Relaxed structures from a DFT study of the aqueous cleavage of the Si-Si bond of SiF-Si across the dimer of a nine-atom cage cut from Si(100) and capped with H (a cluster model of silicon) by OH⁻; 3 further explicit waters

They can include metastable forms and fragments. Learned potentials proposed many of the starting structures.

The reactants' complex (1 F, 20 H, 4 O and 9 Si atoms, charge -1, singlet), relaxed in B3LYP-D4 in a continuum of water:
34
pbc="F F F"
F 1.845 0.248 1.747
Si 0.412 0.377 0.926
Si -0.662 -1.697 0.651
Si -2.877 -0.939 0.408
Si -3.059 0.4 -1.518
Si -1.514 2.173 -1.495
Si 0.671 1.35 -1.199
Si -1.741 3.391 0.501
Si -1.137 1.761 2.087
Si -3.043 0.403 2.329
O 4.173 0.414 -0.248
O 1.834 -2.502 -2.885
O 3.586 -2.018 -1.018
O 2.806 -2.652 1.4
H -0.556 -2.528 1.88
H -0.156 -2.468 -0.513
H -3.867 -2.05 0.363
H -4.439 0.954 -1.602
H -2.831 -0.441 -2.726
H -1.659 3.002 -2.724
H 1.62 2.495 -1.151
H 1.11 0.383 -2.235
H -3.115 3.91 0.738
H -0.792 4.537 0.506
H -0.592 2.303 3.361
H -2.958 -0.448 3.548
H -4.292 1.208 2.397
H 3.633 0.536 0.547
H 2.518 -2.318 -2.152
H 0.983 -2.537 -2.425
H 4.402 -2.501 -1.212
H 3.955 -0.529 -0.558
H 3.113 -2.421 0.459
H 2.628 -1.794 1.812

The products' complex (1 F, 20 H, 4 O and 9 Si atoms, charge -1, singlet), relaxed in B3LYP-D4 in a continuum of water:
34
pbc="F F F"
F -3.027 1.788 1.816
Si -1.791 1.019 1.015
Si -1.858 1.96 -1.157
Si -0.761 0.633 -2.754
Si -1.658 -1.535 -2.725
Si -1.314 -2.517 -0.621
Si -2.441 -1.258 1.011
Si 0.998 -2.719 -0.264
Si 2.198 -0.716 -0.518
Si 1.56 0.492 -2.429
O 0.897 -0.392 3.306
O 2.937 1.577 3.206
O -0.409 1.262 1.755
O 1.46 3.02 1.259
H -3.272 2.103 -1.616
H -1.255 3.325 -1.157
H -0.984 1.227 -4.107
H -1.012 -2.363 -3.782
H -3.118 -1.481 -3.024
H -1.881 -3.9 -0.639
H -2.213 -1.872 2.351
H -3.898 -1.383 0.711
H 1.268 -3.295 1.083
H 1.517 -3.688 -1.272
H 3.648 -1.046 -0.633
H 2.152 1.859 -2.364
H 2.143 -0.188 -3.622
H 0.434 -0.428 4.155
H 2.026 0.133 0.682
H 2.292 0.845 3.323
H 0.707 2.362 1.392
H 0.336 0.211 2.725
H 1.805 2.831 0.374
H 2.515 2.137 2.518

An intermediate (1 F, 20 H, 4 O and 9 Si atoms, charge -1, singlet), relaxed in B3LYP-D4 in a continuum of water:
34
pbc="F F F"
F -1.771 -0.924 1.672
Si -1.258 0.064 0.207
Si -0.693 1.32 -1.845
Si 1.536 2.035 -1.629
Si 1.749 3.494 0.196
Si 0.643 2.603 2.067
Si -1.566 2.049 1.46
Si 1.579 0.5 2.523
Si 0.96 -0.731 0.616
Si 2.466 -0.038 -1.046
O -1.514 -2.491 -2.581
O -0.387 -4.265 -0.825
O -2.471 -0.776 -0.669
O -1.899 -3.666 1.473
H -1.573 2.486 -2.186
H -0.69 0.483 -3.093
H 2.17 2.643 -2.837
H 1.155 4.82 -0.145
H 3.185 3.736 0.52
H 0.73 3.556 3.213
H -2.382 1.91 2.703
H -2.168 3.168 0.677
H 0.961 -0.073 3.754
H 3.051 0.563 2.757
H 1.049 -2.195 0.892
H 2.442 -0.944 -2.231
H 3.875 0.016 -0.563
H -1.877 -1.821 -1.952
H 0.51 -3.958 -0.623
H -0.728 -3.623 -1.497
H -2.992 -1.378 -0.113
H -0.894 -1.998 -3.139
H -1.365 -3.871 0.673
H -1.834 -2.694 1.57

An intermediate (1 F, 20 H, 4 O and 9 Si atoms, charge -1, singlet), relaxed in B3LYP-D4 in a continuum of water:
34
pbc="F F F"
F 2.531 1.819 -2.57
Si 1.476 1.097 -1.53
Si 2.025 -1.205 -1.611
Si 1.808 -2.362 0.42
Si 2.749 -1.042 2.115
Si 1.408 0.861 2.404
Si 1.763 2.224 0.525
Si -0.83 0.21 2.725
Si -1.765 -0.876 0.852
Si -0.436 -2.818 0.945
O -2.195 2.277 -0.586
O -0.014 1.418 -2.141
O -3.759 1.471 -2.741
O -1.778 -0.487 -2.586
H 1.214 -1.843 -2.687
H 3.452 -1.26 -2.044
H 2.613 -3.614 0.275
H 2.792 -1.826 3.384
H 4.154 -0.662 1.788
H 1.918 1.633 3.579
H 3.172 2.715 0.562
H 0.874 3.42 0.533
H -1.566 1.473 3.054
H -0.803 -0.546 4.021
H -2.984 -1.447 1.563
H -0.385 -3.57 2.243
H -0.881 -3.84 -0.056
H -2.181 1.398 -0.143
H -3.324 1.85 -1.939
H -1.379 2.235 -1.127
H -4.646 1.212 -2.45
H -2.561 0.091 -2.75
H -1.834 -0.673 -1.616
H -0.626 0.666 -2.411
